Relaxed structures: CN

The amount of Be in CN was varied, by putting it in place of one N atom in cells of 64, 32 and 16 atoms. In each cell the atoms and the lattice relaxed.

CN (Pnnm), relaxed in TM (VASP):
{"group": "Pnnm", "cell": {"a": 3.935, "b": 5.273, "c": 2.366}, "sites": [["C", "4g", 0.0498, 0.1452, 0], ["N", "4g", 0.2458, 0.1893, 0.5]]}

Be substituting for N in CN (Pnnm), 6.25% Be, spin-polarized, relaxed in r2SCAN (our DFT code):
32
Lattice="-3.8883 0.043 4.7862 3.8883 -0.043 4.7862 -3.9446 5.414 0" pbc="T T T"
C -1.737 1.936 1.198
C -2.2 3.495 1.176
N -2.94 3.72 2.339
C 0.218 0.757 2.385
N -0.966 1.656 2.373
C -4.115 4.625 2.371
C -2.19 3.43 3.493
N -2.886 1.002 3.592
N 0.964 1.024 3.601
C -1.736 1.959 3.558
N -4.869 4.385 3.587
N -1.034 4.357 3.589
C -3.65 0.785 4.786
C 0.159 0.862 4.786
N -4.786 1.83 4.786
N -0.973 1.804 4.786
Be -3.234 3.495 4.786
N 0.958 3.713 4.786
C -0.295 4.589 4.786
C -4.31 4.855 4.786
N -2.886 1.002 5.98
N 0.964 1.024 5.971
C -1.736 1.959 6.014
N -4.869 4.385 5.986
N -1.034 4.357 5.983
C -2.19 3.43 6.079
C 0.218 0.757 7.187
N -0.966 1.656 7.199
N -2.94 3.72 7.233
C -4.115 4.625 7.201
C -1.737 1.936 8.374
C -2.2 3.495 8.396

Be substituting for N in CN (Pnnm), 6.25% Be, spin-polarized, relaxed in PBEsol (our DFT code):
32
Lattice="-3.8783 0.0444 4.7805 3.8783 -0.0444 4.7805 -3.9365 5.4043 0" pbc="T T T"
C -1.733 1.934 1.198
C -2.193 3.494 1.175
N -2.937 3.715 2.341
C 0.217 0.758 2.383
N -0.962 1.654 2.371
C -4.107 4.614 2.369
C -2.183 3.426 3.49
N -2.877 1 3.588
N 0.963 1.023 3.597
C -1.731 1.955 3.555
N -1.035 4.347 3.586
N -4.862 4.381 3.581
C -3.64 0.786 4.78
C 0.161 0.858 4.78
N -4.768 1.836 4.78
N -0.969 1.801 4.78
Be -3.25 3.454 4.78
N 0.952 3.707 4.78
C -0.296 4.58 4.78
C -4.294 4.841 4.78
N -2.877 1 5.973
N 0.963 1.023 5.964
C -1.731 1.955 6.006
N -1.035 4.347 5.974
N -4.862 4.381 5.98
C -2.183 3.426 6.071
C 0.217 0.758 7.178
N -0.962 1.654 7.19
N -2.937 3.715 7.22
C -4.107 4.614 7.192
C -1.733 1.934 8.363
C -2.193 3.494 8.386

Be substituting for N in CN (Pnnm), 6.25% Be, spin-polarized, relaxed in TM (VASP):
32
Lattice="-3.8833 0.0447 4.7911 3.8833 -0.0447 4.7911 -3.9421 5.3951 0" pbc="T T T"
C -1.731 1.94 1.201
C -2.199 3.482 1.178
N -2.954 3.696 2.342
C 0.223 0.751 2.388
N -0.95 1.663 2.376
C -4.116 4.612 2.372
C -2.202 3.413 3.502
N -2.866 0.982 3.596
N 0.977 1.01 3.607
C -1.73 1.954 3.561
N -4.881 4.386 3.586
N -1.051 4.354 3.595
C -3.639 0.778 4.791
C 0.164 0.857 4.791
N -0.96 1.812 4.791
N -4.754 1.853 4.791
Be -3.27 3.434 4.791
N 0.945 3.69 4.791
C -0.301 4.575 4.791
C -4.3 4.835 4.791
N -2.866 0.982 5.986
N 0.977 1.01 5.975
C -1.73 1.954 6.021
N -4.881 4.386 5.996
N -1.051 4.354 5.987
C -2.202 3.413 6.08
C 0.223 0.751 7.194
N -0.95 1.663 7.206
N -2.954 3.696 7.24
C -4.116 4.612 7.21
C -1.731 1.94 8.381
C -2.199 3.482 8.404

Be substituting for N in CN (Pnnm), 6.25% Be, spin-polarized, relaxed in HSE06 (VASP):
32
Lattice="-3.8711 0.0416 4.7756 3.8711 -0.0416 4.7756 -3.9256 5.3852 0" pbc="T T T"
C -1.733 1.926 1.194
C -2.183 3.475 1.174
N -2.921 3.707 2.333
C 0.212 0.755 2.381
N -0.965 1.641 2.368
C -4.087 4.598 2.365
C -1.732 1.947 3.549
C -2.174 3.414 3.486
N -2.877 1.003 3.584
N 0.956 1.024 3.594
N -4.835 4.35 3.582
N -1.023 4.331 3.581
C -3.641 0.785 4.776
C 0.155 0.866 4.776
N -4.768 1.812 4.776
N -0.973 1.793 4.776
Be -3.228 3.463 4.776
N 0.958 3.703 4.776
C -0.283 4.563 4.776
C -4.305 4.841 4.776
N -2.877 1.003 5.967
N 0.956 1.024 5.957
C -1.732 1.947 6.002
N -4.835 4.35 5.969
N -1.023 4.331 5.97
C -2.174 3.414 6.066
C 0.212 0.755 7.17
N -0.965 1.641 7.183
N -2.921 3.707 7.219
C -4.087 4.598 7.186
C -1.733 1.926 8.357
C -2.183 3.475 8.377

Be substituting for N in CN (Pnnm), 12.5% Be, relaxed in r2SCAN (our DFT code):
16
Lattice="-3.8246 0.0985 2.4217 3.8246 -0.0985 2.4217 -0.1328 5.4052 0" pbc="T T T"
N 1.022 0.951 1.238
C -1.691 2.024 1.208
N -1.114 4.416 1.237
C 1.597 3.394 1.251
C 0.217 0.771 2.422
C -3.561 0.861 2.422
N -0.936 1.757 2.422
N 3.034 1.816 2.422
Be -3.343 3.458 2.422
N 0.891 3.679 2.422
C -0.329 4.63 2.422
C 3.336 4.701 2.422
N 1.022 0.951 3.606
C -1.691 2.024 3.636
C 1.597 3.394 3.592
N -1.114 4.416 3.606

Be substituting for N in CN (Pnnm), 12.5% Be, relaxed in PBEsol (our DFT code):
16
Lattice="-3.8155 0.0956 2.4169 3.8155 -0.0956 2.4169 -0.1287 5.3938 0" pbc="T T T"
N 1.022 0.95 1.235
C -1.686 2.019 1.206
C 1.599 3.389 1.248
N -1.107 4.404 1.235
C 0.216 0.773 2.417
C -3.549 0.857 2.417
N -0.931 1.754 2.417
N 3.029 1.816 2.417
Be -3.347 3.434 2.417
N 0.891 3.677 2.417
C -0.32 4.617 2.417
C 3.327 4.696 2.417
N 1.022 0.95 3.599
C -1.686 2.019 3.628
C 1.599 3.389 3.585
N -1.107 4.404 3.599

Be substituting for N in CN (Pnnm), 12.5% Be, relaxed in TM (VASP):
16
Lattice="-3.823 0.0956 2.4239 3.823 -0.0956 2.4239 -0.1291 5.3877 0" pbc="T T T"
N 1.033 0.937 1.24
C -1.689 2.02 1.207
C 1.594 3.381 1.249
N -1.117 4.408 1.241
C 0.215 0.767 2.424
C -3.556 0.856 2.424
N -0.928 1.759 2.424
N 3.046 1.821 2.424
Be -3.353 3.433 2.424
N 0.887 3.669 2.424
C -0.321 4.616 2.424
C 3.337 4.689 2.424
N 1.033 0.937 3.608
C -1.689 2.02 3.641
C 1.594 3.381 3.599
N -1.117 4.408 3.607

Be substituting for N in CN (Pnnm), 12.5% Be, relaxed in HSE06 (VASP):
16
Lattice="-3.8068 0.0937 2.4142 3.8068 -0.0937 2.4142 -0.1261 5.3807 0" pbc="T T T"
N 1.014 0.953 1.233
C -1.683 2.01 1.202
C 1.599 3.382 1.248
N -1.093 4.386 1.23
C 0.212 0.77 2.414
C -3.552 0.865 2.414
N -0.932 1.741 2.414
N 3.016 1.804 2.414
Be -3.324 3.435 2.414
N 0.892 3.673 2.414
C -0.31 4.604 2.414
C 3.319 4.691 2.414
N 1.014 0.953 3.595
C -1.683 2.01 3.626
C 1.599 3.382 3.58
N -1.093 4.386 3.598
